Relaxed structures from a DFT study of the reaction GeH4(g) + H* → GeH3* + H2(g) (exchange with a surface group; the molecule's Ge atom gives one of its own H atoms to the leaving group, and takes the surface's) at a surface Si atom on H-covered Si(111)

They can include metastable forms and reference structures, such as a clean host or a free molecule. Learned potentials proposed many of the starting structures, and made any amorphous part.

A slab (GeH22Si72), relaxed in r2SCAN+rVV10 with the first 27 atoms held:
95
Lattice="11.5311 0 0 -5.7655 9.9862 0 0 0 30" pbc="T T F"
H 0 0 6
H 3.844 0 6
H 7.687 0 6
H -1.922 3.329 6
H 1.922 3.329 6
H 5.765 3.329 6
H -3.844 6.657 6
H 0 6.657 6
H 3.844 6.657 6
Si 0 0 7.49
Si 3.844 0 7.49
Si 7.687 0 7.49
Si -1.922 3.329 7.49
Si 1.922 3.329 7.49
Si 5.765 3.329 7.49
Si -3.844 6.657 7.49
Si 0 6.657 7.49
Si 3.844 6.657 7.49
Si 0 2.219 8.275
Si 3.844 2.219 8.275
Si 7.687 2.219 8.275
Si -1.922 5.548 8.275
Si 1.922 5.548 8.275
Si 5.766 5.548 8.275
Si -3.844 8.877 8.275
Si 0 8.877 8.275
Si 3.844 8.877 8.275
Si 0 2.219 10.624
Si 3.845 2.219 10.625
Si 7.688 2.22 10.624
Si -1.921 5.548 10.625
Si 1.923 5.549 10.624
Si 5.766 5.55 10.625
Si -3.843 8.878 10.625
Si 0 8.878 10.625
Si 3.844 8.877 10.624
Si 1.923 1.11 11.411
Si 5.767 1.111 11.409
Si 9.61 1.11 11.41
Si 0.001 4.438 11.411
Si 3.845 4.438 11.411
Si 7.688 4.44 11.41
Si -1.921 7.767 11.41
Si 1.923 7.768 11.41
Si 5.766 7.769 11.41
Si 1.924 1.113 13.765
Si 5.768 1.112 13.762
Si 9.61 1.11 13.763
Si 0.002 4.437 13.766
Si 3.844 4.44 13.764
Si 7.688 4.44 13.763
Si -1.922 7.768 13.761
Si 1.922 7.769 13.763
Si 5.769 7.769 13.762
Si 0.003 0.001 14.549
Si 3.846 0.001 14.547
Si 7.689 0.002 14.549
Si -1.921 3.329 14.549
Si 5.768 3.331 14.548
Si 0 6.659 14.546
Si 3.846 6.659 14.549
Si 1.923 3.329 14.559
Si -3.843 6.658 14.552
Si 0.002 0.001 16.9
Si 3.846 0 16.898
Si 7.689 0.001 16.903
Si -1.92 3.331 16.9
Si 1.924 3.331 16.916
Si 5.77 3.331 16.9
Si -3.842 6.659 16.906
Si -0.002 6.659 16.897
Si 3.846 6.66 16.9
Si -0.002 2.219 17.666
Si 3.853 2.217 17.662
Si 7.69 2.22 17.665
Si -1.918 5.549 17.666
Si 5.767 5.549 17.666
Si 1.922 5.557 17.662
Si -3.841 8.88 17.666
Si 0.001 8.877 17.664
Si 3.847 8.878 17.666
H -0.017 2.209 19.161
H 3.87 2.205 19.157
H 7.69 2.223 19.161
H -1.913 5.548 19.162
H 5.765 5.547 19.162
H 1.922 5.581 19.157
H -3.84 8.883 19.162
H -0.002 8.876 19.16
H 3.848 8.877 19.162
H 3.226 4.072 21.148
H 0.743 4.067 21.222
H 1.991 1.919 21.253
Ge 2 3.368 21.715
H 2.042 3.416 23.235

A slab (GeH22Si72), relaxed in r2SCAN+rVV10 with the first 27 atoms held:
95
Lattice="11.5311 0 0 -5.7655 9.9862 0 0 0 30" pbc="T T F"
H 0 0 6
H 3.844 0 6
H 7.687 0 6
H -1.922 3.329 6
H 1.922 3.329 6
H 5.765 3.329 6
H -3.844 6.657 6
H 0 6.657 6
H 3.844 6.657 6
Si 0 0 7.49
Si 3.844 0 7.49
Si 7.687 0 7.49
Si -1.922 3.329 7.49
Si 1.922 3.329 7.49
Si 5.765 3.329 7.49
Si -3.844 6.657 7.49
Si 0 6.657 7.49
Si 3.844 6.657 7.49
Si 0 2.219 8.275
Si 3.844 2.219 8.275
Si 7.687 2.219 8.275
Si -1.922 5.548 8.275
Si 1.922 5.548 8.275
Si 5.766 5.548 8.275
Si -3.844 8.877 8.275
Si 0 8.877 8.275
Si 3.844 8.877 8.275
Si 0 2.219 10.624
Si 3.845 2.219 10.624
Si 7.688 2.219 10.624
Si -1.922 5.548 10.624
Si 1.922 5.548 10.624
Si 5.766 5.548 10.624
Si -3.843 8.876 10.624
Si 0.001 8.876 10.625
Si 3.844 8.876 10.625
Si 1.923 1.109 11.406
Si 5.767 1.109 11.41
Si 9.61 1.109 11.41
Si 0.001 4.438 11.41
Si 3.845 4.438 11.41
Si 7.688 4.438 11.41
Si -1.921 7.766 11.41
Si 1.923 7.767 11.412
Si 5.766 7.766 11.41
Si 1.924 1.109 13.757
Si 5.768 1.109 13.763
Si 9.61 1.109 13.763
Si 0.001 4.438 13.763
Si 3.846 4.438 13.763
Si 7.689 4.438 13.763
Si -1.92 7.766 13.763
Si 1.923 7.766 13.765
Si 5.767 7.766 13.763
Si 0.003 0 14.544
Si 3.845 0 14.545
Si 1.924 3.327 14.544
Si -3.842 6.656 14.55
Si -1.92 3.328 14.55
Si 5.768 3.328 14.55
Si 0.002 6.657 14.552
Si 3.846 6.657 14.553
Si 1.924 9.985 14.553
Si 0.005 0 16.894
Si 3.844 0 16.895
Si -1.92 3.327 16.902
Si 1.924 3.325 16.894
Si 5.769 3.327 16.903
Si -3.841 6.656 16.902
Si 0.001 6.657 16.905
Si 3.848 6.657 16.906
Si 1.925 9.984 16.907
Si 0.004 2.217 17.66
Si 3.846 2.218 17.661
Si 7.69 2.217 17.667
Si -1.92 5.545 17.666
Si 1.924 5.543 17.658
Si 5.769 5.546 17.667
Si -3.841 8.876 17.66
Si -0.002 8.877 17.663
Si 3.853 8.878 17.663
H 0.008 2.213 19.156
H 3.842 2.216 19.156
H 7.691 2.218 19.163
H -1.92 5.545 19.161
H 1.923 5.522 19.153
H 5.771 5.545 19.162
H -3.841 8.88 19.156
H -0.022 8.885 19.157
H 3.874 8.888 19.157
H 1.946 8.136 20.737
H 3.181 6.178 21.628
H 0.696 6.228 21.708
Ge 1.96 7.065 21.816
H 2.016 7.726 23.186

A slab (GeH20Si72), relaxed in r2SCAN+rVV10 with the first 27 atoms held:
93
Lattice="11.5311 0 0 -5.7655 9.9862 0 0 0 30" pbc="T T F"
H 0 0 6
H 3.844 0 6
H 7.687 0 6
H -1.922 3.329 6
H 1.922 3.329 6
H 5.765 3.329 6
H -3.844 6.657 6
H 0 6.657 6
H 3.844 6.657 6
Si 0 0 7.49
Si 3.844 0 7.49
Si 7.687 0 7.49
Si -1.922 3.329 7.49
Si 1.922 3.329 7.49
Si 5.765 3.329 7.49
Si -3.844 6.657 7.49
Si 0 6.657 7.49
Si 3.844 6.657 7.49
Si 0 2.219 8.275
Si 3.844 2.219 8.275
Si 7.687 2.219 8.275
Si -1.922 5.548 8.275
Si 1.922 5.548 8.275
Si 5.766 5.548 8.275
Si -3.844 8.877 8.275
Si 0 8.877 8.275
Si 3.844 8.877 8.275
Si 0 2.219 10.624
Si 3.844 2.219 10.624
Si 7.688 2.219 10.624
Si -1.922 5.547 10.624
Si 1.922 5.548 10.625
Si 5.766 5.547 10.624
Si -3.843 8.877 10.623
Si 0.001 8.877 10.624
Si 3.844 8.877 10.624
Si 1.923 1.109 11.409
Si 5.767 1.109 11.411
Si 9.61 1.109 11.411
Si 0.001 4.438 11.411
Si 3.845 4.438 11.411
Si 7.688 4.438 11.411
Si -1.921 7.767 11.409
Si 1.923 7.767 11.411
Si 5.766 7.767 11.409
Si 1.923 1.109 13.761
Si 5.767 1.109 13.764
Si 9.61 1.109 13.764
Si 0.001 4.438 13.764
Si 3.845 4.438 13.764
Si 7.689 4.437 13.764
Si -1.921 7.767 13.761
Si 1.923 7.766 13.764
Si 5.767 7.766 13.761
Si 3.845 -0.001 14.547
Si 1.923 3.326 14.549
Si -3.842 6.657 14.547
Si 0 6.657 14.549
Si 3.847 6.657 14.549
Si -5.764 9.985 14.547
Si -1.92 3.328 14.552
Si 5.767 3.328 14.552
Si 1.924 9.985 14.552
Si -1.92 3.327 16.904
Si 1.924 3.329 16.901
Si 5.767 3.328 16.904
Si -3.842 6.657 16.898
Si 0.004 6.655 16.901
Si 3.844 6.655 16.901
Si -5.763 9.984 16.898
Si -1.92 9.985 16.898
Si 1.924 9.984 16.905
Si 0.003 2.216 17.664
Si 3.845 2.217 17.664
Si 7.69 2.218 17.666
Si -1.92 5.547 17.664
Si 1.924 5.546 17.672
Si 5.769 5.548 17.664
Si -3.841 8.875 17.661
Si 0.001 8.875 17.664
Si 3.848 8.875 17.664
H 0.003 2.207 19.16
H 3.845 2.209 19.16
H 7.69 2.218 19.162
H -1.926 5.551 19.16
H 5.777 5.551 19.16
H -3.841 8.875 19.157
H -0.007 8.88 19.16
H 3.855 8.878 19.16
Ge 1.922 5.547 20.049
H 0.707 4.791 20.582
H 3.182 4.875 20.585
H 1.873 6.977 20.58
